Relaxed structures from a DFT study of a free-standing (110) film of 8 cation layers cut from monoclinic (P21/c) Hf0.5Zr0.5O2; Hf and Zr in alternate planes, with 1 × (O replaced by NH) on each face per 38 Å² cell

They can include metastable forms, forms that only their symmetry keeps from distorting, and reference structures, such as a clean host or a free molecule. Many lattices were held, and may come from another functional. Learned potentials proposed many of the starting structures, and made any amorphous part.

A film (2 H, 8 Hf, 2 N, 30 O and 8 Zr atoms), relaxed in r2SCAN+rVV10:
50
Lattice="5.2694 0 0 -0.8172 7.2492 0 0 0 28.8" pbc="T T F"
H 2.544 1.942 7.02
N 3.239 2.088 7.746
O 0.511 2.014 7.99
O 2.225 6.301 8.056
Zr 4.602 3.739 8.243
O -0.461 5.808 8.221
Hf 4.513 0.358 8.414
O 1.009 4.024 9.405
Zr 1.945 2.204 9.546
Hf 1.154 6.038 9.679
O 3.66 3.516 9.915
O 0.703 0.454 9.999
O 3.357 0.557 10.099
O 2.358 5.595 11.43
O -0.289 5.506 11.514
O 1.995 2.646 11.628
Zr 4.607 0.034 11.766
Hf 3.696 3.873 11.959
O 4.627 2.069 12.181
O 1.095 0.325 12.931
Zr 1.127 5.745 13.212
Hf 1.073 2.321 13.397
O -0.153 4.074 13.646
O 2.912 6.925 13.559
O 2.48 4.022 13.696
O 2.35 1.835 15.065
O 4.98 1.785 15.11
O 1.12 6.2 15.242
Zr 3.751 3.564 15.377
Hf 3.692 0.133 15.569
O 3.753 5.57 15.851
O 0.239 3.833 16.567
Zr 1.123 2.005 16.809
Hf 0.218 5.846 17.018
O 2.869 3.218 17.171
O 2.467 0.258 17.342
O 5.114 0.359 17.252
O 1.47 5.298 18.671
O 4.133 5.398 18.769
O 1.16 2.396 18.855
Zr 2.862 7.08 19.093
Hf 2.868 3.673 19.233
O 3.8 1.857 19.381
Zr 0.322 5.509 20.393
Hf 0.21 2.163 20.512
O 0.096 0.118 20.558
O 4.302 3.855 20.784
O 1.874 6.73 20.755
N 1.597 3.731 21.038
H 2.269 3.898 21.78

A film (2 H, 8 Hf, 2 N, 30 O and 8 Zr atoms), relaxed in r2SCAN+rVV10:
50
Lattice="5.2694 0 0 -0.8172 7.2492 0 0 0 28.7" pbc="T T F"
H 1.374 1.946 7.022
N 0.547 1.958 7.617
O 3.288 2.073 7.84
O 2.203 6.314 7.94
Zr 4.637 3.699 8.139
O -0.478 5.779 8.139
Hf 4.524 0.336 8.291
O 1.017 3.993 9.289
Zr 1.982 2.18 9.456
Hf 1.145 6.03 9.574
O 3.677 3.522 9.834
O 0.682 0.471 9.876
O 3.336 0.516 10.007
O 2.346 5.572 11.331
O -0.294 5.504 11.403
O 1.98 2.637 11.519
Zr 4.593 0.022 11.665
Hf 3.688 3.868 11.856
O 4.608 2.053 12.09
O 1.091 0.317 12.821
Zr 1.116 5.733 13.109
Hf 1.059 2.308 13.294
O -0.166 4.066 13.541
O 2.907 6.904 13.458
O 2.463 4.005 13.596
O 2.338 1.819 14.962
O 4.968 1.771 15.006
O 1.105 6.19 15.138
Zr 3.737 3.549 15.273
Hf 3.679 0.119 15.467
O 3.737 5.554 15.751
O 0.228 3.819 16.46
Zr 1.11 1.99 16.705
Hf 0.204 5.83 16.914
O 5.099 0.344 17.149
O 2.858 3.199 17.068
O 2.452 0.243 17.239
O 1.456 5.28 18.567
O 4.119 5.38 18.665
O 1.143 2.381 18.751
Zr 2.846 7.061 18.989
Hf 2.854 3.655 19.131
O 3.783 1.839 19.28
Zr 0.306 5.491 20.288
Hf 0.195 2.144 20.408
O 0.082 0.099 20.452
O 4.287 3.837 20.681
O 1.861 6.709 20.652
N 1.582 3.712 20.934
H 2.252 3.88 21.678

A film (2 H, 8 Hf, 2 N, 30 O and 8 Zr atoms), relaxed in r2SCAN+rVV10:
50
Lattice="5.2694 0 0 -0.8172 7.2492 0 0 0 28.5" pbc="T T F"
H 2.538 1.92 7.013
N 3.233 2.062 7.74
O 0.506 1.992 7.984
O 2.226 6.27 8.049
Zr 4.595 3.716 8.238
O -0.462 5.784 8.209
Hf 4.509 0.334 8.404
O 0.997 3.999 9.405
Zr 1.939 2.181 9.542
Hf 1.15 6.013 9.669
O 3.647 3.498 9.907
O 0.698 0.429 9.99
O 3.352 0.533 10.088
O 2.349 5.571 11.422
O -0.299 5.484 11.509
O 1.993 2.612 11.627
Zr 4.6 0.013 11.755
Hf 3.688 3.848 11.956
O 4.628 2.051 12.164
O 1.07 0.299 12.947
Zr 1.115 5.721 13.202
Hf 1.06 2.302 13.397
O 2.884 6.923 13.537
O -0.163 4.051 13.645
O 2.47 4.001 13.688
O 2.33 1.827 15.077
O 4.963 1.78 15.111
O 1.134 6.145 15.237
Zr 3.729 3.548 15.385
Hf 3.691 0.116 15.544
O 3.767 5.563 15.818
O 0.178 3.801 16.632
Zr 1.116 2.003 16.83
Hf 0.215 5.83 17.006
O 5.115 0.335 17.238
O 2.808 3.271 17.17
O 2.469 0.253 17.293
O 1.46 5.302 18.649
O 4.118 5.432 18.802
O 1.275 2.218 18.905
Zr 2.828 7.112 19.029
O 3.888 1.908 19.276
Hf 2.826 3.685 19.26
Zr 0.282 5.515 20.408
Hf 0.175 2.206 20.514
O 1.791 6.82 20.658
O 4.25 3.857 20.829
N 5.252 0.122 20.912
O 1.517 3.801 20.873
H 3.61 7.165 21.487
